Relaxed structures from a DFT study of an O vacancy holding one H in amorphous In-Ga-Zn oxide (In:Ga:Zn = 3:1:2)

They can include metastable forms and reference structures, such as a clean host or a free molecule. Learned potentials proposed many of the starting structures, and made any amorphous part.

A periodic cell (Ga12HIn36O95Zn24, charge +1), relaxed in r2SCAN:
168
Lattice="12.8724 0 0 0 12.8724 0 0 0 12.8724" pbc="T T T"
O 8.33 9.376 0.046
O 0.724 3.095 0.104
O 8.868 5.134 0.219
O 4.621 2.233 0.256
Zn 8.127 11.392 0.412
In 2.484 11.934 0.392
In 1.784 7.663 0.456
O 3.808 10.437 0.576
In 11.625 11.803 0.647
Zn 2.37 2.061 0.678
Ga 11.795 2.975 0.827
O 11.896 4.902 1.028
Zn 8.452 2.435 1.14
Ga 7.147 5.326 1.109
In 5.813 0.821 1.17
O 7.488 7.113 1.319
Ga 1.054 4.628 1.419
Ga 4.948 7.434 1.48
Ga 11.916 8.552 1.465
In 4.701 3.915 1.647
O 10.431 7.449 1.573
H 12.063 0.232 1.774
Zn 10.1 5.093 1.782
O 10.125 2.963 1.946
O 2.652 3.676 1.876
O 7.06 3.683 1.895
O 3.174 7.238 1.855
O 2.262 0.522 2.018
In 7.555 9.063 2.03
O 7.229 11.073 2.036
O 5.475 5.789 2.25
O 0.747 8.446 2.189
O 11.495 10.213 2.17
O 7.579 1.106 2.28
Zn 4.668 10.584 2.26
O 12.595 2.575 2.528
O 5.552 8.804 2.58
O 5.051 12.459 2.705
O 5.005 2.344 3.057
O 1.065 5.378 3.132
O 9.113 5.488 3.343
In 0.573 0.863 3.482
In 2.254 8.121 3.544
In 3.678 0.875 3.648
Ga 10.974 2.763 3.58
In 7.158 12.39 3.621
In 6.976 2.703 3.743
In 9.82 7.38 3.697
O 3.393 9.969 3.673
O 8.688 9.065 3.78
Zn 2.362 4.006 4.05
In 12.352 10.008 4.15
Zn 5.646 5.862 4.222
O 0.796 11.771 4.154
O 11.731 7.756 4.314
O 2.111 2.002 4.606
O 8.949 11.878 4.641
O 11.599 1.342 4.675
O 9.017 2.63 4.679
O 4.093 4.707 4.714
In 5.08 8.979 4.715
O 11.294 4.177 4.832
In 12.746 5.86 4.765
O 3.671 7.367 4.835
O 6.436 10.707 4.88
O 6.789 0.997 5.141
O 6.844 4.354 5.108
O 6.428 7.419 5.063
O 1.105 9.043 5.148
Ga 8.249 10.255 5.09
Zn 10.604 12.619 5.235
In 8.977 4.731 5.3
In 2.373 10.868 5.31
O 3.624 12.673 5.51
O 1.675 5.081 5.765
O 9.329 6.794 5.797
O 11.512 11.037 5.872
Ga 3.257 6.035 6.035
Ga 8.22 1.603 6.115
Zn 5.203 3.835 6.075
Zn 5.267 11.721 6.184
In 11.094 2.648 6.432
O 4.166 10.071 6.354
O 9.835 0.93 6.71
In 2.74 1.4 6.71
In 7.613 7.512 6.721
O 12.663 6.537 6.8
O 8.454 9.633 6.818
Zn 10.845 7.147 6.899
O 4.638 2.32 7.022
O 9.514 3.959 7.221
In 0.728 8.478 7.233
O 0.528 0.855 7.308
O 4.499 5.344 7.297
Zn 10.243 10.327 7.29
O 1.526 10.637 7.3
O 2.636 7.415 7.457
Zn 0.958 5.085 7.613
O 7.508 2.186 7.75
O 12.38 3.669 7.723
Zn 4.195 8.681 7.653
O 11.457 8.884 7.662
In 12.726 11.797 7.796
O 6.246 12.019 7.805
O 2.171 3.04 7.932
O 6.155 8.381 7.994
O 7.407 5.801 8.065
In 5.712 1.132 8.32
Ga 0.569 2.298 8.451
Ga 7.663 3.924 8.493
O 10.785 11.789 8.513
O 3.41 0.353 8.581
Zn 9.652 0.67 8.617
Zn 5.643 6.444 8.575
In 7.127 10.298 8.596
O 10.253 6.517 8.677
In 3.767 4.187 8.918
In 10.795 4.437 9.018
In 2.868 11.231 8.986
O 10.701 2.192 9.234
O 5.948 3.765 9.418
O 1.864 5.275 9.385
O 3.54 9.272 9.377
O 0.502 8.198 9.463
Zn 8.601 6.357 9.742
In 2.476 7.309 9.693
In 11.054 8.235 9.672
O 8.85 9.703 9.685
O 0.898 11.449 9.752
O 8.832 4.341 9.93
O 8.532 12.695 9.906
O 4.386 6.312 10.002
O 0.479 2.078 10.262
O 5.531 1.097 10.406
Zn 3.398 1.131 10.478
O 6.11 10.255 10.532
O 12.195 4.683 10.603
In 10.1 11.397 10.574
O 3.376 3.164 10.729
Ga 11.516 1.809 10.814
O 11.382 9.835 10.918
O 7.493 7.169 11.042
O 3.644 11.578 10.978
Zn 5.528 12.071 11.05
In 1.33 3.979 11.072
In 0.551 9.708 11.079
Zn 0.74 12.856 11.084
Zn 7.569 9.147 11.152
O 11.706 0.057 11.285
Zn 7.783 0.793 11.277
O 10.377 6.958 11.267
In 5.619 3.104 11.412
Zn 5.67 6.477 11.467
In 4.238 9.546 11.502
O 2.319 8.547 11.554
Zn 9.101 3.758 11.733
O 2.257 0.754 12.043
In 12.053 6.078 12.126
O 7.666 2.446 12.171
O 10.719 2.666 12.216
O 6.688 12.553 12.527
O 5.801 4.877 12.62
O 5.07 7.935 12.59
O 9.779 11.885 12.628
O 1.349 5.665 12.675
In 9.013 7.34 12.748
O 12.64 8.075 12.653
O 0.626 11.164 12.681

A periodic cell (Ga12HIn36O95Zn24, charge +1), relaxed in HSE06:
168
Lattice="12.8724 0 0 0 12.8724 0 0 0 12.8724" pbc="T T T"
O 8.293 9.355 0.043
O 0.713 3.102 0.106
O 8.854 5.138 0.218
O 4.667 2.209 0.274
In 1.773 7.64 0.445
Zn 8.145 11.37 0.393
In 2.459 11.943 0.414
O 3.827 10.499 0.565
Zn 2.351 2.052 0.685
In 11.633 11.769 0.701
Ga 11.785 2.978 0.83
O 11.887 4.899 1.032
Zn 8.435 2.458 1.149
Ga 7.128 5.328 1.095
In 5.836 0.774 1.151
O 7.468 7.112 1.311
Ga 1.065 4.613 1.41
Ga 4.942 7.436 1.475
Ga 11.918 8.518 1.489
O 10.412 7.454 1.575
In 4.716 3.891 1.654
H 12.043 0.216 1.783
O 2.673 3.672 1.839
Zn 10.081 5.09 1.782
O 3.17 7.278 1.846
O 10.12 2.97 1.949
O 7.052 3.699 1.915
O 2.263 0.514 2.035
In 7.541 9.062 2.024
O 7.259 11.079 2.036
O 5.454 5.785 2.237
O 0.746 8.37 2.181
O 11.532 10.182 2.209
O 7.566 1.113 2.273
Zn 4.667 10.598 2.263
O 12.574 2.515 2.512
O 5.546 8.81 2.574
O 5.071 12.476 2.707
O 4.992 2.372 3.107
O 1.051 5.304 3.133
O 9.128 5.503 3.361
In 0.584 0.866 3.516
In 2.26 8.166 3.53
In 3.691 0.879 3.649
Ga 10.978 2.755 3.574
In 7.195 12.392 3.618
In 6.971 2.694 3.748
In 9.825 7.383 3.704
O 3.39 9.989 3.671
O 8.653 9.029 3.777
Zn 2.366 4.002 4.06
Zn 5.668 5.839 4.208
In 12.343 10.032 4.183
O 0.793 11.78 4.168
O 11.735 7.731 4.302
O 2.119 1.994 4.608
O 8.976 11.838 4.606
O 11.601 1.349 4.69
O 9.021 2.653 4.67
O 4.088 4.736 4.727
In 5.071 8.978 4.705
O 11.321 4.174 4.804
In 12.753 5.85 4.75
O 3.629 7.403 4.849
O 6.44 10.706 4.863
O 6.85 0.993 5.13
O 6.844 4.341 5.11
O 6.388 7.412 5.082
O 1.095 9.066 5.139
Ga 8.246 10.242 5.077
In 8.973 4.737 5.295
In 2.37 10.875 5.313
Zn 10.586 12.627 5.263
O 3.613 12.666 5.494
O 1.675 5.094 5.767
O 9.312 6.796 5.807
O 11.51 11.042 5.888
Ga 3.258 6.04 6.024
Ga 8.229 1.669 6.132
Zn 5.179 3.833 6.082
Zn 5.27 11.717 6.165
O 4.168 10.071 6.33
In 11.113 2.676 6.406
O 9.831 0.967 6.712
In 2.758 1.388 6.715
In 7.599 7.519 6.708
O 12.666 6.542 6.778
O 8.449 9.627 6.804
O 4.675 2.234 6.927
Zn 10.841 7.127 6.901
O 9.571 3.966 7.181
In 0.729 8.473 7.214
O 0.581 0.839 7.334
O 4.474 5.333 7.312
Zn 10.246 10.305 7.32
O 1.528 10.634 7.304
O 2.624 7.422 7.467
Zn 0.953 5.098 7.608
O 7.474 2.25 7.742
O 12.406 3.649 7.719
Zn 4.169 8.708 7.65
O 11.468 8.861 7.662
In 12.742 11.797 7.801
O 6.235 12.016 7.805
O 2.222 3.031 7.949
O 6.142 8.386 7.974
O 7.403 5.812 8.07
In 5.704 1.127 8.305
Ga 0.61 2.301 8.45
Ga 7.599 3.951 8.537
O 10.812 11.789 8.507
O 3.418 0.347 8.588
Zn 9.708 0.671 8.616
Zn 5.63 6.461 8.555
In 7.097 10.294 8.586
O 10.287 6.493 8.692
In 3.742 4.246 8.976
In 10.795 4.41 9.005
In 2.858 11.24 9.002
O 10.711 2.215 9.246
O 5.907 3.79 9.448
O 1.848 5.291 9.401
O 3.522 9.284 9.382
O 0.516 8.194 9.461
Zn 8.625 6.358 9.747
In 2.475 7.326 9.69
In 11.152 8.166 9.668
O 8.803 9.765 9.674
O 0.903 11.441 9.763
O 8.827 4.34 9.915
O 8.595 12.734 9.927
O 4.374 6.327 9.994
O 0.484 2.095 10.258
O 5.548 1.106 10.387
Zn 3.396 1.14 10.483
O 6.082 10.242 10.524
O 12.184 4.699 10.603
In 10.117 11.386 10.568
Ga 11.526 1.819 10.815
O 3.361 3.176 10.755
O 11.397 9.813 10.843
O 7.496 7.167 11.036
O 3.649 11.586 10.966
Zn 5.533 12.069 11.031
In 1.305 3.987 11.078
Zn 7.561 9.147 11.131
In 0.547 9.713 11.088
Zn 0.722 12.847 11.099
O 11.695 0.07 11.269
Zn 7.774 0.815 11.263
O 10.375 6.966 11.281
In 5.612 3.099 11.428
Zn 5.663 6.486 11.469
In 4.221 9.563 11.51
O 2.304 8.56 11.564
Zn 9.102 3.764 11.725
O 2.25 0.742 12.053
In 12.032 6.066 12.145
O 7.662 2.464 12.168
O 10.724 2.675 12.213
O 6.712 12.541 12.505
O 5.792 4.873 12.615
O 5.043 7.942 12.584
O 9.836 11.776 12.636
O 1.334 5.659 12.678
In 8.998 7.342 12.748
O 12.626 8.062 12.659
O 0.617 11.161 12.693

A periodic cell (Ga12HIn36O95Zn24, net moment 1 μB), relaxed in r2SCAN:
168
Lattice="12.8724 0 0 0 12.8724 0 0 0 12.8724" pbc="T T T"
O 8.216 9.35 0.002
Zn 7.812 11.218 0.149
O 4.587 2.259 0.195
O 0.633 3.046 0.153
O 8.865 5.102 0.235
In 2.562 11.901 0.293
In 1.784 7.585 0.52
O 3.872 10.403 0.563
Zn 2.29 2.012 0.723
H 11.862 0.676 0.76
Ga 11.818 2.329 0.805
O 11.897 5.012 1.126
Ga 7.137 5.319 1.113
In 5.777 0.908 1.154
Zn 8.444 2.455 1.17
O 7.461 7.125 1.358
Ga 11.897 8.652 1.407
Ga 0.863 4.498 1.49
Ga 5.043 7.519 1.488
In 4.633 3.934 1.574
O 10.333 7.659 1.556
In 10.32 11.923 1.569
Zn 10.134 4.857 1.771
O 10.198 2.783 1.91
O 2.602 3.63 1.883
O 7.061 3.69 1.919
O 3.25 7.438 1.901
O 2.291 0.444 2.079
In 7.707 9.105 2.093
O 8.193 11.178 2.106
O 7.549 1.099 2.249
O 5.438 5.798 2.211
O 0.692 8.457 2.241
O 11.407 10.227 2.248
Zn 4.473 10.552 2.312
O 12.636 2.497 2.608
O 5.667 8.951 2.551
O 5.143 12.367 2.629
O 4.993 2.301 2.949
O 1.072 5.314 3.176
O 9.195 5.399 3.32
In 0.639 0.838 3.618
In 3.736 0.823 3.64
Ga 10.965 2.655 3.635
In 2.225 8.149 3.603
In 7.125 12.35 3.552
In 9.845 7.319 3.664
In 6.942 2.694 3.754
O 3.356 9.989 3.769
O 8.691 9.01 3.902
Zn 2.39 3.996 4.047
Zn 5.669 5.832 4.194
In 12.286 9.853 4.166
O 11.747 7.635 4.334
O 0.628 11.741 4.354
O 9.032 2.518 4.59
O 11.648 1.244 4.707
O 2.188 1.985 4.659
O 4.124 4.692 4.712
In 5.13 9.022 4.735
In 12.749 5.769 4.812
O 6.548 10.703 4.849
O 11.312 4.053 4.908
O 3.676 7.404 4.863
O 8.758 12.262 4.909
O 6.402 7.397 5.035
O 6.662 1.008 5.067
O 6.877 4.352 5.095
Ga 8.56 10.395 5.111
O 1.082 9.062 5.222
In 9.045 4.629 5.285
O 10.704 10.61 5.35
Zn 10.711 12.533 5.254
In 2.303 10.891 5.436
O 3.641 12.643 5.484
O 1.712 5.089 5.799
O 9.345 6.733 5.762
Ga 8.317 1.241 5.892
Ga 3.288 6.039 6.029
Zn 5.243 3.835 6.098
Zn 5.338 11.746 6.148
O 4.177 10.109 6.385
In 11.236 2.526 6.602
In 7.647 7.542 6.647
O 9.949 0.879 6.719
In 2.86 1.409 6.717
O 12.687 6.584 6.81
O 8.413 9.647 6.827
Zn 10.853 7.157 6.855
O 4.762 2.242 6.974
O 9.533 3.992 7.235
O 4.523 5.34 7.291
In 0.722 8.543 7.316
Zn 10.265 10.266 7.297
O 0.221 1.051 7.377
O 1.365 10.763 7.407
O 2.635 7.435 7.491
O 7.732 2.052 7.656
O 12.459 3.82 7.742
Zn 0.999 5.236 7.651
Zn 4.202 8.689 7.657
O 11.478 8.863 7.654
O 6.205 12.07 7.831
O 2.305 3.076 7.881
O 7.436 5.796 8.018
O 6.161 8.375 7.96
In 5.918 1.264 8.368
Ga 7.838 3.882 8.367
O 10.736 11.738 8.386
In 12.744 12.105 8.378
Ga 0.691 2.471 8.455
Zn 5.692 6.462 8.523
In 7.126 10.329 8.544
O 3.07 0.363 8.592
Zn 9.435 0.873 8.599
O 10.243 6.578 8.667
In 3.803 4.244 8.964
In 10.848 4.542 9.007
O 10.692 2.317 9.077
In 2.844 11.219 9.05
O 6.063 3.584 9.302
O 1.89 5.304 9.415
O 3.554 9.264 9.397
O 0.504 8.209 9.521
Zn 8.576 6.34 9.69
In 2.492 7.321 9.731
In 11.086 8.238 9.689
O 8.83 9.722 9.667
O 8.865 4.352 9.915
O 8.485 12.766 9.904
O 4.443 6.27 9.966
O 0.976 11.409 9.991
O 0.52 2.248 10.246
O 5.31 1.097 10.347
Zn 3.217 1.187 10.446
O 6.125 10.277 10.514
In 10.088 11.425 10.473
O 11.689 0.088 10.627
Ga 11.559 1.909 10.633
O 12.212 4.777 10.611
O 3.374 3.218 10.744
O 11.367 9.872 10.892
Zn 5.538 12.13 10.94
O 7.499 7.118 11.037
Zn 7.549 9.069 11.045
O 3.666 11.562 11.019
In 1.329 4.041 11.152
In 0.54 9.658 11.222
O 10.381 6.989 11.297
In 5.673 3.017 11.355
Zn 5.67 6.427 11.47
In 4.266 9.532 11.506
Zn 0.461 12.66 11.521
Zn 8.195 0.648 11.618
O 2.364 8.46 11.605
Zn 9.127 3.731 11.71
O 2.135 0.761 12.063
O 10.735 2.628 12.1
O 7.697 2.394 12.187
In 12.005 6.053 12.212
O 9.48 12.136 12.479
O 6.562 12.551 12.538
O 5.831 4.819 12.59
O 5.12 7.914 12.57
O 12.662 8.072 12.671
O 0.711 11.111 12.747
O 1.343 5.609 12.752
In 8.981 7.299 12.754

A periodic cell (Ga12HIn36O95Zn24, net moment 1 μB), relaxed in HSE06:
168
Lattice="12.8724 0 0 0 12.8724 0 0 0 12.8724" pbc="T T T"
O 8.19 9.338 0.013
O 4.651 2.255 0.183
O 0.607 3.062 0.164
O 8.867 5.107 0.235
Zn 7.827 11.216 0.162
In 2.555 11.91 0.293
In 1.787 7.577 0.507
O 3.899 10.455 0.551
H 11.882 0.652 0.707
Zn 2.24 2.005 0.747
Ga 11.813 2.295 0.807
O 11.907 5.073 1.139
Ga 7.132 5.315 1.093
In 5.793 0.894 1.153
Zn 8.446 2.466 1.185
O 7.449 7.117 1.352
Ga 11.905 8.622 1.43
Ga 0.864 4.512 1.471
Ga 5.039 7.515 1.479
In 4.642 3.914 1.55
O 10.311 7.683 1.566
In 10.33 11.882 1.57
O 2.617 3.637 1.844
Zn 10.14 4.857 1.767
O 10.214 2.788 1.914
O 7.07 3.703 1.931
O 3.248 7.469 1.889
O 2.298 0.435 2.091
In 7.703 9.092 2.097
O 8.196 11.163 2.117
O 5.42 5.786 2.19
O 0.704 8.395 2.227
O 7.546 1.102 2.251
O 11.448 10.213 2.261
Zn 4.492 10.558 2.307
O 5.668 8.943 2.546
O 12.624 2.42 2.609
O 5.162 12.379 2.634
O 4.989 2.305 2.95
O 1.049 5.24 3.186
O 9.235 5.407 3.339
In 3.742 0.822 3.635
Ga 10.979 2.641 3.641
In 2.236 8.193 3.587
In 7.142 12.354 3.554
In 0.644 0.824 3.65
In 6.935 2.692 3.749
In 9.851 7.324 3.675
O 3.361 10.008 3.764
O 8.683 8.998 3.901
Zn 2.392 3.987 4.05
Zn 5.677 5.816 4.174
In 12.275 9.863 4.191
O 11.756 7.625 4.313
O 0.637 11.74 4.364
O 9.03 2.529 4.585
O 11.648 1.242 4.734
O 2.198 1.969 4.665
O 4.12 4.707 4.723
In 5.122 9.019 4.725
In 12.75 5.763 4.803
O 6.542 10.7 4.832
O 11.324 4.039 4.91
O 3.645 7.426 4.866
O 8.753 12.243 4.914
O 6.372 7.393 5.042
O 6.685 1.015 5.055
O 6.878 4.341 5.088
Ga 8.547 10.384 5.11
O 1.076 9.079 5.212
In 9.047 4.627 5.28
Zn 10.689 12.534 5.281
O 10.703 10.604 5.361
In 2.305 10.894 5.441
O 3.637 12.645 5.476
O 1.709 5.102 5.799
O 9.332 6.732 5.772
Ga 8.316 1.278 5.897
Ga 3.285 6.043 6.016
Zn 5.234 3.844 6.109
Zn 5.337 11.736 6.14
O 4.176 10.104 6.362
In 11.239 2.532 6.6
In 7.629 7.543 6.633
O 9.934 0.904 6.724
In 2.888 1.406 6.724
O 12.684 6.587 6.788
O 8.398 9.634 6.82
Zn 10.845 7.138 6.872
O 4.784 2.219 6.958
O 9.535 3.996 7.227
O 4.498 5.338 7.301
In 0.718 8.54 7.303
Zn 10.255 10.238 7.308
O 0.197 1.047 7.401
O 1.365 10.758 7.407
O 2.619 7.449 7.497
Zn 0.991 5.242 7.645
O 7.721 2.072 7.659
O 12.46 3.813 7.745
Zn 4.183 8.71 7.659
O 11.482 8.844 7.663
O 6.202 12.066 7.83
O 2.317 3.062 7.887
O 6.148 8.375 7.945
O 7.441 5.808 8.02
In 5.926 1.262 8.363
Ga 7.84 3.897 8.371
O 10.751 11.725 8.37
In 12.744 12.098 8.376
Ga 0.697 2.466 8.453
Zn 5.685 6.458 8.511
In 7.096 10.319 8.54
O 3.043 0.356 8.591
Zn 9.441 0.898 8.604
O 10.271 6.561 8.691
In 3.783 4.267 8.986
In 10.855 4.528 9.013
O 10.695 2.335 9.09
In 2.822 11.225 9.068
O 6.062 3.602 9.312
O 1.885 5.318 9.417
O 3.536 9.28 9.399
O 0.512 8.209 9.521
Zn 8.587 6.34 9.695
In 2.492 7.333 9.725
In 11.148 8.199 9.694
O 8.787 9.77 9.661
O 8.873 4.355 9.91
O 8.52 12.792 9.919
O 4.436 6.283 9.96
O 0.958 11.4 9.989
O 0.514 2.27 10.245
O 5.315 1.103 10.328
Zn 3.216 1.202 10.45
In 10.091 11.421 10.45
O 6.098 10.269 10.511
O 11.687 0.09 10.62
Ga 11.563 1.906 10.636
O 12.213 4.802 10.615
O 3.356 3.231 10.746
O 11.369 9.864 10.849
Zn 5.532 12.134 10.948
O 7.506 7.126 11.038
Zn 7.54 9.079 11.044
O 3.659 11.571 11.014
In 1.316 4.05 11.149
In 0.53 9.66 11.229
In 5.703 3.009 11.347
O 10.385 7.008 11.316
Zn 5.669 6.437 11.467
In 4.252 9.544 11.509
Zn 0.451 12.653 11.527
Zn 8.225 0.639 11.642
O 2.354 8.468 11.604
Zn 9.136 3.733 11.708
O 2.13 0.763 12.076
O 10.744 2.629 12.1
O 7.719 2.394 12.189
In 12.001 6.061 12.216
O 9.504 12.101 12.485
O 6.578 12.55 12.537
O 5.842 4.815 12.574
O 5.098 7.919 12.563
O 1.346 5.611 12.743
O 12.659 8.074 12.675
O 0.725 11.104 12.742
In 8.975 7.304 12.759

A periodic cell (Ga12HIn36O95Zn24, charge -1), relaxed in r2SCAN:
168
Lattice="12.8724 0 0 0 12.8724 0 0 0 12.8724" pbc="T T T"
O 8.381 9.338 0.045
O 0.743 3.075 0.111
O 4.577 2.08 0.249
In 2.51 11.92 0.25
In 1.794 7.65 0.438
Zn 8.136 11.312 0.384
O 8.949 5.125 0.462
O 3.843 10.448 0.542
In 11.586 11.906 0.486
Zn 2.415 2.05 0.631
Ga 11.834 2.939 0.895
O 11.956 4.888 1.08
H 12.181 0.536 1.201
In 5.841 0.75 1.175
Zn 8.485 2.446 1.232
O 7.268 7.166 1.191
Ga 1.085 4.642 1.423
Ga 5.093 7.411 1.433
Ga 11.898 8.62 1.422
In 4.755 3.915 1.522
O 10.404 7.51 1.605
Ga 7.427 5.418 1.778
O 3.273 7.289 1.774
O 2.295 0.473 1.941
O 7.013 3.64 1.899
O 2.682 3.688 1.868
O 10.18 2.93 2.041
O 11.53 10.339 2.007
Zn 10.279 4.999 2.14
O 0.755 8.483 2.148
In 7.634 9.046 2.065
O 7.417 11.066 2.09
O 7.571 1.084 2.309
O 5.505 5.764 2.34
Zn 4.623 10.54 2.257
O 12.701 2.647 2.603
O 5.605 8.82 2.562
O 5.1 12.389 2.724
O 4.955 2.316 3.012
O 1.207 5.563 3.081
O 8.601 5.656 3.216
In 0.605 0.756 3.336
In 2.274 8.011 3.487
In 3.679 0.813 3.612
Ga 11.04 2.427 3.641
In 9.899 7.298 3.743
O 3.404 9.876 3.656
In 7.215 12.366 3.668
O 11.404 0.606 3.766
In 6.867 2.665 3.78
O 8.675 8.954 3.844
Zn 2.34 3.96 4.01
O 10.944 5.23 4.133
In 12.415 10.052 4.071
O 0.915 11.683 4.075
O 11.734 8.035 4.248
Zn 5.507 5.843 4.306
O 2.1 1.926 4.562
O 8.913 2.7 4.605
In 12.778 6.094 4.644
In 5.073 8.933 4.689
O 4.014 4.622 4.793
O 3.687 7.274 4.819
O 8.907 11.78 4.794
O 6.408 10.657 4.877
O 6.768 4.346 5.143
O 6.38 7.38 5.123
O 1.163 8.961 5.128
Ga 8.194 10.155 5.121
O 6.847 0.967 5.186
In 8.909 4.771 5.206
Zn 10.606 12.555 5.205
In 2.404 10.78 5.297
O 3.632 12.601 5.472
O 1.578 5.089 5.727
O 9.279 6.804 5.811
O 11.606 11.023 5.881
Ga 3.192 5.98 6.05
Ga 8.305 1.669 6.093
Zn 5.167 3.794 6.142
In 11.247 2.861 6.186
Zn 5.266 11.689 6.182
O 4.178 10.016 6.351
O 9.949 1.006 6.607
In 2.751 1.343 6.672
O 12.614 6.588 6.737
In 7.578 7.474 6.76
O 4.696 2.159 6.91
Zn 10.784 7.083 6.948
O 8.426 9.582 6.866
O 9.664 4.038 7.078
In 0.676 8.493 7.212
Zn 10.251 10.313 7.194
O 0.563 0.846 7.272
O 4.454 5.313 7.328
O 1.516 10.597 7.275
O 2.592 7.38 7.448
Zn 0.877 5.14 7.581
Zn 4.166 8.626 7.635
O 11.387 8.852 7.689
In 12.721 11.804 7.733
O 7.578 2.217 7.753
O 12.39 3.695 7.782
O 6.22 11.974 7.824
O 2.223 3.006 7.901
O 6.128 8.342 8.036
O 7.362 5.756 8.108
In 5.776 1.118 8.307
Ga 0.595 2.304 8.405
O 10.758 11.784 8.432
O 3.352 0.299 8.537
Zn 9.67 0.713 8.518
Ga 7.558 3.906 8.593
Zn 5.601 6.438 8.603
In 7.121 10.264 8.612
O 10.216 6.49 8.722
In 3.695 4.232 8.99
In 10.737 4.378 9.01
In 2.845 11.195 8.97
O 10.599 2.22 9.302
O 5.868 3.667 9.408
O 1.776 5.281 9.369
O 0.463 8.205 9.446
O 3.53 9.24 9.355
In 2.425 7.302 9.689
In 10.954 8.255 9.702
O 8.838 9.642 9.714
O 0.862 11.424 9.698
Zn 8.575 6.325 9.774
O 8.531 12.743 9.847
O 8.774 4.315 9.994
O 4.328 6.273 10.005
O 0.428 2.071 10.217
Zn 3.333 1.141 10.382
O 5.41 1.063 10.359
O 6.126 10.24 10.541
In 10.073 11.4 10.46
O 12.123 4.664 10.64
O 3.274 3.141 10.727
Ga 11.478 1.833 10.833
O 11.335 9.858 10.952
O 3.643 11.535 10.961
Zn 5.547 12.084 11.024
Zn 0.708 12.857 11.004
In 1.26 3.964 11.073
O 7.448 7.1 11.067
In 0.515 9.693 11.056
O 11.668 0.04 11.172
Zn 7.536 9.074 11.186
O 10.338 6.949 11.3
In 5.607 2.963 11.42
Zn 8.138 0.671 11.503
Zn 5.627 6.346 11.531
O 2.298 8.548 11.532
In 4.241 9.517 11.476
Zn 9.065 3.814 11.87
O 2.217 0.752 11.958
O 7.719 2.38 12.228
In 12.008 6.053 12.175
O 10.726 2.663 12.281
O 5.517 4.714 12.537
O 5.062 7.91 12.522
O 9.651 12.086 12.493
O 6.708 12.51 12.509
O 12.625 8.059 12.634
O 0.626 11.175 12.592
O 1.341 5.664 12.653
In 8.967 7.235 12.794
